Relaxed surfaces of O3La2 (R-3m)

Miller indices refer to the conventional cell with roughly a = 3.9 Å, c = 185.4 Å. A slab's termination, or an adsorbate's site, needn't be the most stable one. Unless it was free, the lattice is the bulk crystal's, which may come from another functional.

A (0001) slab (20 La and 30 O atoms), relaxed in r2SCAN with the first 42 atoms held:
50
Lattice="3.9196 0 0 -1.9598 3.3945 0 0 0 75.4227" pbc="T T F"
O 1.96 1.131 12.124
O 0 0 13.915
La 1.96 1.131 14.582
O 0 2.263 16.098
La 0 0 17.614
O 1.96 1.131 18.281
O 0 0 20.073
La 1.96 1.131 20.739
O 0 2.263 22.256
La 0 0 23.772
O 1.96 1.131 24.439
O 0 0 26.23
La 1.96 1.131 26.897
O 0 2.263 28.413
La 0 0 29.93
O 1.96 1.131 30.597
O 0 0 32.387
La 1.96 1.131 33.055
O 0 2.263 34.562
La 0 0 36.098
O 1.96 1.131 36.691
O 0 2.263 38.629
La 1.96 1.131 39.297
O 0 0 40.808
La 0 2.263 42.319
O 1.96 1.131 42.985
O 0 2.263 44.777
La 1.96 1.131 45.443
O 0 0 46.959
La 0 2.263 48.475
O 1.96 1.131 49.142
O 0 2.263 50.933
La 1.96 1.131 51.6
O 0 0 53.116
La 0 2.263 54.632
O 1.96 1.131 55.298
O 0 2.263 57.09
La 1.96 1.131 57.756
O 0 0 59.272
La 0 2.263 60.788
O 1.96 1.131 61.455
O 0 2.263 63.247
O 0 0 7.813
La 1.96 1.131 8.429
O 0 2.263 9.955
La 0 0 11.457
La 1.96 1.131 63.912
O 0 0 65.415
La 0 2.263 66.938
O 1.96 1.131 67.554

A (01-12) slab (80 La and 120 O atoms), relaxed in r2SCAN with the first 94 atoms held:
200
Lattice="3.9196 0 0 0 61.7619 0 0 0 30.1107" pbc="T T F"
O 0 12.051 12.114
O 1.96 42.931 12.114
La 0 16.758 12.287
O 1.96 46.995 12.263
O 0 20.466 12.423
La 1.96 50.682 12.398
La 0 22.922 12.513
O 1.96 53.138 12.488
O 0 26.619 12.648
La 1.96 56.834 12.624
La 0 29.075 12.738
O 1.96 59.291 12.714
La 1.96 1.225 12.849
O 1.96 3.681 12.939
O 0 32.772 12.874
La 0 35.229 12.964
La 1.96 7.377 13.075
O 0 38.926 13.1
O 1.96 9.834 13.165
La 0 41.383 13.19
La 1.96 13.52 13.3
O 0 45.017 13.323
O 1.96 16.123 13.396
La 0 47.62 13.418
La 1.96 19.757 13.529
O 1.96 22.214 13.619
O 0 51.306 13.553
La 0 53.763 13.644
La 1.96 25.911 13.755
O 1.96 28.368 13.845
O 0 57.459 13.779
La 0 59.915 13.869
O 0 1.849 14.005
La 1.96 32.065 13.98
La 0 4.306 14.095
O 1.96 34.521 14.07
O 0 8.002 14.23
La 1.96 38.218 14.206
La 0 10.458 14.32
O 1.96 40.674 14.296
La 1.96 44.382 14.432
O 0 14.145 14.455
O 0 18.209 14.604
O 1.96 49.089 14.604
O 0 24.354 14.83
O 1.96 55.236 14.83
O 0 30.508 15.055
O 1.96 61.389 15.055
O 1.96 5.779 15.281
O 0 36.661 15.281
O 1.96 11.926 15.506
O 0 42.806 15.506
La 1.96 16.634 15.679
O 0 46.87 15.655
O 1.96 20.342 15.815
La 0 50.557 15.79
La 1.96 22.797 15.905
O 0 53.014 15.881
O 1.96 26.494 16.04
La 0 56.71 16.016
La 1.96 28.951 16.131
O 0 59.166 16.106
La 0 1.1 16.242
O 0 3.557 16.332
O 1.96 32.648 16.266
La 1.96 35.105 16.356
La 0 7.253 16.467
O 1.96 38.802 16.492
O 0 9.709 16.557
La 1.96 41.258 16.582
La 0 13.395 16.692
O 1.96 44.892 16.715
O 0 15.999 16.788
La 1.96 47.496 16.81
La 0 19.633 16.921
O 1.96 51.182 16.946
O 0 22.089 17.011
La 1.96 53.639 17.036
La 0 25.787 17.147
O 0 28.243 17.237
O 1.96 57.335 17.171
La 1.96 59.791 17.261
O 1.96 1.725 17.397
La 0 31.94 17.372
La 1.96 4.181 17.487
O 0 34.397 17.462
O 1.96 7.877 17.622
La 0 38.094 17.598
La 1.96 10.334 17.712
O 0 40.55 17.688
O 1.96 14.021 17.848
La 0 44.257 17.824
O 1.96 18.085 17.997
O 0 48.965 17.997
O 1.96 49.476 8.399
O 0 17.97 8.546
O 0 24.394 8.613
O 1.96 55.655 8.593
O 1.96 0.046 8.854
O 0 30.653 8.859
O 1.96 20.76 8.973
La 0 50.82 8.961
La 1.96 17.077 9.127
O 0 53.083 9.07
La 1.96 23.241 9.152
O 1.96 26.984 9.245
La 0 56.753 9.21
La 1.96 29.261 9.341
O 0 59.201 9.272
O 0 5.161 9.356
La 1.96 35.55 9.364
La 0 0.922 9.459
O 0 10.771 9.624
O 1.96 37.989 9.579
O 1.96 43.904 9.629
La 0 7.314 9.805
La 0 13.318 9.825
O 0 46.584 9.818
La 0 20.128 9.92
O 1.96 33.436 9.958
La 1.96 41.805 9.993
La 1.96 47.89 9.993
La 1.96 53.8 10.122
O 0 15.584 10.205
La 0 26.164 10.219
O 0 22.345 10.338
O 1.96 51.399 10.263
La 1.96 59.764 10.269
O 0 35.746 10.41
O 1.96 2.323 10.49
La 0 32.14 10.511
O 1.96 57.513 10.499
O 1.96 8.11 10.638
O 0 28.553 10.571
La 1.96 4.422 10.65
O 1.96 13.29 10.776
O 0 40.847 10.761
La 0 38.183 10.869
La 0 44.748 10.91
La 1.96 10.657 10.955
O 1.96 18.021 11.241
O 0 49.232 11.335
O 1.96 24.421 11.518
O 0 55.385 11.562
O 0 0.028 11.677
O 1.96 30.692 11.721
O 0 6.138 11.927
O 1.96 36.801 12.28
O 1.96 24.291 18.16
O 0 61.065 18.364
O 0 54.859 18.513
O 1.96 30.553 18.625
O 0 5.423 18.691
O 1.96 36.479 18.799
O 0 11.764 18.856
O 1.96 42.982 18.945
La 1.96 50.344 19.064
La 0 16.219 19.157
La 0 22.675 19.28
O 0 20.224 19.385
O 1.96 47.73 19.401
O 1.96 52.832 19.367
La 1.96 56.694 19.468
O 0 25.942 19.573
La 0 28.601 19.645
O 1.96 59.142 19.604
La 1.96 0.945 19.67
O 1.96 3.094 19.818
La 0 35.035 19.775
O 0 38.622 19.81
O 1.96 9.638 19.858
La 1.96 7.331 20.034
O 0 45.407 19.95
La 1.96 13.133 20.127
La 1.96 19.139 20.107
O 1.96 33.544 20.056
La 0 40.913 20.145
O 0 14.433 20.308
La 0 47.553 20.334
O 0 50.983 20.307
La 0 53.258 20.332
O 1.96 17.078 20.482
La 1.96 25.414 20.466
O 1.96 27.759 20.529
O 0 57.256 20.53
La 0 59.797 20.527
O 1.96 22.966 20.583
La 1.96 31.482 20.839
La 0 4.404 20.862
O 0 0.273 20.955
La 1.96 37.842 21.008
O 0 7.939 21.063
O 0 30.453 21.14
O 1.96 40.233 21.118
La 1.96 43.925 21.057
La 0 10.28 21.155
O 1.96 5.347 21.449
O 0 36.471 21.489
O 0 42.971 21.552
O 1.96 11.568 21.737

A (10-14) slab (80 La and 120 O atoms), relaxed in r2SCAN with the first 76 atoms held:
200
Lattice="3.9196 0 0 0 61.8861 0 0 0 28.9607" pbc="T T F"
O 0 14.614 12.064
La 1.96 29.514 12.106
La 0 44.913 12.111
O 1.96 59.792 12.155
La 0 10.934 12.334
O 1.96 27.062 12.286
La 1.96 57.341 12.335
O 0 41.213 12.383
O 0 8.482 12.514
La 1.96 23.372 12.556
La 0 38.762 12.562
O 1.96 53.652 12.605
O 1.96 20.921 12.736
La 0 4.794 12.784
O 0 35.073 12.833
La 1.96 51.201 12.785
O 0 2.342 12.964
La 1.96 17.221 13.007
La 0 32.621 13.013
O 1.96 47.521 13.055
La 0 60.54 13.234
O 0 28.931 13.283
O 1.96 12.523 13.352
O 1.96 43.465 13.352
O 0 58.088 13.414
La 0 26.48 13.463
O 0 22.79 13.734
La 0 54.4 13.685
O 1.96 6.388 13.802
O 1.96 37.332 13.802
La 0 20.338 13.913
O 0 51.948 13.865
La 0 48.269 14.134
O 0 16.712 14.179
O 1.96 0.248 14.252
O 1.96 31.191 14.252
O 0 45.671 14.325
La 0 14.113 14.37
O 0 10.435 14.64
La 0 42.044 14.591
O 1.96 25.05 14.702
O 1.96 55.994 14.702
La 0 7.983 14.819
O 0 39.593 14.771
La 0 35.903 15.041
O 0 4.294 15.09
O 1.96 18.918 15.152
O 0 33.451 15.221
O 1.96 49.859 15.152
La 0 1.843 15.27
O 1.96 14.862 15.45
La 0 29.762 15.491
La 1.96 45.162 15.497
O 0 60.04 15.54
La 1.96 11.182 15.719
O 0 27.31 15.671
La 0 57.589 15.72
O 1.96 41.461 15.768
O 1.96 8.73 15.899
La 0 23.621 15.942
La 1.96 39.01 15.948
O 0 53.901 15.99
O 0 21.17 16.122
La 1.96 5.042 16.17
O 1.96 35.321 16.218
La 0 51.449 16.17
O 1.96 2.59 16.349
La 0 17.469 16.393
La 1.96 32.869 16.398
O 0 47.769 16.44
La 1.96 60.788 16.62
O 0 12.771 16.737
O 1.96 29.18 16.669
O 0 43.713 16.737
La 1.96 26.728 16.848
O 1.96 58.337 16.8
La 0 41.657 7.741
O 1.96 6.467 7.777
La 0 7.553 8.033
O 0 43.925 8.008
O 0 39.322 8.066
O 0 9.747 8.28
O 1.96 30.523 8.252
O 0 3.609 8.374
La 0 35.53 8.423
O 1.96 24.64 8.459
O 0 33.326 8.508
O 0 60.775 8.531
La 0 1.241 8.634
La 0 29.509 8.61
O 1.96 55.663 8.599
O 1.96 13.372 8.758
La 1.96 45.152 8.8
O 1.96 41.341 8.921
O 1.96 49.259 8.86
La 1.96 11.182 8.977
La 0 56.793 9.047
O 1.96 18.342 9.117
La 0 23.24 9.077
La 1.96 4.512 9.189
La 1.96 38.72 9.169
O 0 53.043 9.192
O 0 21.018 9.281
La 0 50.787 9.287
O 1.96 35.128 9.392
O 1.96 1.811 9.536
La 1.96 32.525 9.514
O 0 27.661 9.734
La 0 17.234 9.758
O 1.96 58.115 9.924
La 1.96 60.348 9.851
La 1.96 26.102 10.102
O 0 46.247 10.091
La 1.96 53.898 10.134
O 0 6.509 10.241
La 1.96 20.28 10.328
O 0 37.122 10.299
O 0 12.103 10.414
O 1.96 22.758 10.428
O 1.96 51.454 10.537
O 0 30.805 10.736
O 1.96 44.132 10.723
La 1.96 48.172 10.78
La 1.96 13.916 10.929
O 1.96 16.326 10.9
O 0 0.128 11.061
O 1.96 10.006 11.163
O 0 55.868 11.214
O 1.96 39.381 11.307
O 0 24.94 11.351
La 1.96 41.855 11.411
La 1.96 7.76 11.454
O 1.96 4.134 11.602
O 0 49.376 11.581
O 0 18.606 11.835
O 1.96 33.224 11.768
La 1.96 35.706 11.776
La 1.96 1.566 11.937
O 0 37.525 16.992
La 1.96 54.704 17.018
La 1.96 20.52 17.217
O 1.96 23.046 17.22
O 0 6.835 17.282
O 1.96 52.276 17.266
O 1.96 46.012 17.531
O 0 31.304 17.563
O 0 0.392 17.708
La 1.96 14.502 17.658
O 1.96 16.833 17.673
La 1.96 48.26 17.682
O 0 56.224 17.816
O 1.96 39.762 18.025
O 0 19.074 18.143
La 1.96 8.136 18.212
O 0 25.473 18.222
La 1.96 42.141 18.186
O 0 9.891 18.338
O 1.96 4.729 18.375
O 1.96 33.501 18.522
La 1.96 36.074 18.583
La 1.96 2.299 18.83
La 1.96 30.218 18.847
O 0 50.293 18.767
O 0 14.858 18.911
La 0 45.135 18.859
O 1.96 60.044 18.969
La 0 11.847 19.092
La 1.96 57.757 19.065
O 0 28.629 19.228
O 0 41.423 19.238
La 0 39.134 19.346
La 1.96 23.8 19.44
O 0 47.439 19.388
O 1.96 44.079 19.532
O 1.96 54.666 19.451
La 0 5.424 19.612
O 0 35.281 19.637
La 1.96 51.914 19.646
O 0 3.179 19.758
La 1.96 17.939 19.751
O 1.96 20.712 19.806
La 0 33.094 19.88
La 0 61.276 19.893
O 1.96 6.922 20.029
O 1.96 12.787 20.012
O 1.96 37.916 19.955
O 1.96 0.544 20.356
O 0 23.008 20.421
La 0 26.811 20.351
O 0 57.467 20.407
O 1.96 31.638 20.506
La 0 55.081 20.458
O 0 52.827 20.608
O 1.96 25.777 20.7
La 0 49.088 20.834
La 0 20.775 20.91
O 0 18.495 20.968
La 0 14.756 21.059
O 1.96 15.844 21.107
O 1.96 50.082 21.194

A (01-15) slab (80 La and 120 O atoms), relaxed in r2SCAN with the first 75 atoms held:
200
Lattice="3.9196 0 0 1.9598 61.9791 0 0 0 29.2171" pbc="T T F"
La 3.92 31.209 12.098
La 3.92 56.015 12.099
O 1.96 44.177 12.15
O 3.92 33.657 12.322
O 3.92 58.463 12.323
La 1.96 46.772 12.388
O 3.92 11.017 12.519
O 1.96 23.463 12.524
La 1.96 0.167 12.661
La 3.92 37.341 12.66
O 1.96 50.445 12.725
O 1.96 2.615 12.885
La 3.92 15.708 12.949
O 3.92 39.788 12.884
La 1.96 52.893 12.949
O 1.96 29.595 13.086
La 1.96 6.298 13.223
La 3.92 43.483 13.223
O 3.92 19.403 13.288
O 1.96 56.576 13.287
O 1.96 8.746 13.447
La 3.92 21.85 13.512
La 1.96 59.024 13.511
O 1.96 35.727 13.648
O 3.92 48.173 13.653
O 3.92 0.727 13.849
La 1.96 12.419 13.784
O 3.92 25.534 13.85
O 1.96 15.013 14.022
La 3.92 3.175 14.073
La 3.92 27.982 14.074
O 1.96 41.851 14.209
O 3.92 54.299 14.214
O 3.92 6.858 14.411
La 1.96 18.635 14.354
O 3.92 31.666 14.412
La 3.92 9.306 14.635
O 1.96 21.083 14.578
La 3.92 34.114 14.636
O 1.96 45.9 14.581
O 3.92 60.43 14.776
La 1.96 24.767 14.916
La 1.96 49.574 14.917
O 3.92 12.98 14.972
O 3.92 37.798 14.974
O 1.96 27.215 15.14
O 1.96 52.022 15.142
La 3.92 40.246 15.199
O 1.96 4.582 15.338
O 3.92 17.03 15.343
La 1.96 30.899 15.478
O 3.92 43.867 15.531
La 1.96 55.705 15.479
O 1.96 33.347 15.702
O 1.96 58.153 15.704
La 3.92 46.462 15.768
O 1.96 10.707 15.9
O 3.92 23.153 15.904
La 1.96 37.031 16.04
La 1.96 61.836 16.041
O 3.92 50.135 16.105
O 3.92 2.305 16.266
La 1.96 15.398 16.33
O 1.96 39.478 16.264
La 3.92 52.583 16.329
O 3.92 29.285 16.466
La 3.92 5.988 16.603
La 1.96 43.173 16.603
O 1.96 19.093 16.668
O 3.92 56.266 16.667
O 3.92 8.436 16.828
La 1.96 21.54 16.893
La 3.92 58.714 16.891
O 3.92 35.417 17.028
O 1.96 47.864 17.033
O 1.96 47.831 7.825
La 1.96 50.118 7.901
La 3.92 10.7 8.11
O 3.92 55.098 8.187
O 3.92 12.803 8.3
La 1.96 25.405 8.284
O 1.96 27.499 8.363
La 3.92 40.945 8.379
O 1.96 52.336 8.44
O 3.92 38.6 8.511
O 3.92 60.994 8.545
O 3.92 43.292 8.59
La 1.96 56.114 8.59
O 3.92 24.143 8.937
La 1.96 31.484 8.884
O 1.96 33.574 8.911
O 3.92 50.042 9.011
La 3.92 47.374 9.118
La 3.92 0.414 9.213
O 1.96 5.339 9.206
O 1.96 11.07 9.338
O 3.92 17.461 9.284
O 3.92 2.651 9.432
La 1.96 37.472 9.351
O 1.96 41.013 9.408
La 3.92 53.11 9.439
O 3.92 9.014 9.71
La 1.96 16.204 9.725
O 3.92 30.271 9.703
O 1.96 57.933 9.73
La 3.92 6.404 9.888
O 1.96 20.117 9.957
La 1.96 43.559 9.96
La 1.96 22.288 10.15
La 3.92 59.489 10.149
O 1.96 0.888 10.543
La 1.96 3.364 10.496
O 1.96 25.754 10.5
La 1.96 28.241 10.515
O 3.92 36.163 10.462
La 3.92 12.807 10.558
O 1.96 48.424 10.609
O 3.92 15.172 10.722
O 1.96 54.769 10.67
La 3.92 19.117 10.815
O 3.92 46.089 10.936
O 1.96 7.264 11.147
O 1.96 31.936 11.077
La 1.96 34.355 11.106
La 1.96 9.496 11.153
O 3.92 21.758 11.157
O 3.92 42.155 11.193
O 1.96 60.627 11.375
O 1.96 38.221 11.451
La 3.92 25.065 11.591
O 3.92 27.537 11.649
La 3.92 49.842 11.636
O 3.92 52.333 11.648
O 1.96 13.359 11.743
O 1.96 17.305 11.911
La 1.96 40.623 11.919
O 3.92 4.98 11.984
La 3.92 12.126 17.053
O 1.96 0.393 17.329
La 1.96 2.947 17.348
O 1.96 25.235 17.262
O 3.92 14.811 17.44
La 1.96 27.729 17.421
O 1.96 54.082 17.549
O 3.92 41.565 17.636
La 3.92 18.301 17.708
O 3.92 45.321 17.669
La 1.96 9.014 17.897
O 1.96 31.344 17.887
O 1.96 6.707 18.02
O 3.92 20.645 18.008
La 1.96 33.852 17.96
O 1.96 59.85 18.152
O 1.96 12.782 18.272
O 3.92 4.214 18.371
O 1.96 37.059 18.401
O 3.92 51.817 18.41
La 3.92 24.57 18.464
O 3.92 26.978 18.451
La 3.92 49.368 18.511
La 1.96 39.763 18.749
La 3.92 55.325 18.887
O 1.96 16.751 19.015
La 3.92 30.676 19.036
O 1.96 43.794 19.013
La 1.96 46.265 18.956
O 1.96 22.627 19.105
O 3.92 33.135 19.057
O 3.92 10.945 19.216
O 1.96 56.785 19.337
La 3.92 36.588 19.43
O 3.92 38.731 19.604
O 1.96 50.09 19.575
O 1.96 2.523 19.697
La 3.92 14.769 19.685
O 3.92 47.29 19.685
La 1.96 52.347 19.734
La 3.92 61.964 19.703
O 1.96 28.624 19.835
La 3.92 42.701 19.756
O 3.92 18.735 20.104
O 1.96 8.886 20.213
La 1.96 11.461 20.236
La 3.92 21.363 20.189
O 1.96 41.377 20.246
La 1.96 58.797 20.28
La 1.96 6.587 20.393
O 3.92 53.711 20.379
La 3.92 3.212 20.488
O 3.92 0.75 20.584
O 3.92 25.34 20.622
La 3.92 27.446 20.645
O 1.96 34.706 20.659
O 3.92 59.787 20.745
O 1.96 13.947 20.768
La 1.96 18.215 21.007
O 3.92 5.63 21.161
O 1.96 20.387 21.238
O 3.92 31.365 21.188
La 3.92 33.472 21.285
